Relaxed point defects in Ti2V3C4 (C2/m)

Each is one defect in a periodic cell, named by the atoms that it adds and removes. Nearby atoms may have rearranged, and its site needn't be the most stable one. Unless it was free, the lattice is the bulk crystal's, which may come from another functional.

One interstitial H atom (C20HTi10V15), relaxed in r2SCAN with the lattice free:
46
Lattice="3.506 -2.9613 -6.3735 -1.3953 4.4417 -6.3672 6.2935 2.9593 6.3605" pbc="T T T"
C 3.081 1.472 -10.847
Ti 3.898 1.48 -8.864
C 2.605 0.002 -8.266
C 2.611 2.957 -8.268
V 1.356 1.473 -7.523
V 6.254 2.958 -7.535
C 4.895 1.478 -7.003
C -0.007 2.956 -6.995
V 3.544 -0.002 -6.378
V 3.541 2.961 -6.374
V -1.364 4.437 -6.362
C 7.085 2.955 -5.75
C 2.188 1.48 -5.745
C 2.184 4.44 -5.744
V 5.726 1.476 -5.218
V 0.825 2.963 -5.217
V 5.726 4.433 -5.217
C 4.474 -0.004 -4.477
C 4.476 2.962 -4.48
Ti 3.186 -1.488 -3.885
Ti 3.187 1.482 -3.886
Ti 8.082 2.954 -3.889
Ti 3.18 4.438 -3.884
H 1.788 -0.003 -3.186
Ti 5.298 -0.002 -2.495
Ti 0.389 1.482 -2.488
Ti 5.294 2.957 -2.495
Ti 5.287 5.913 -2.494
C 4.007 1.479 -1.9
C 3.998 4.433 -1.9
V 2.74 -0.002 -1.171
V 7.651 1.476 -1.162
V 2.748 2.961 -1.162
C 6.29 -0.004 -0.634
C 1.387 1.479 -0.628
C 6.29 2.955 -0.636
V 4.935 1.477 -0.006
V 4.933 4.434 -0.006
C 8.482 1.474 0.616
C 3.579 2.957 0.622
V 2.218 1.477 1.149
V 7.129 2.955 1.159
C 5.862 1.474 1.888
C 5.863 4.438 1.888
Ti 4.571 2.955 2.482
C 5.395 2.957 4.465
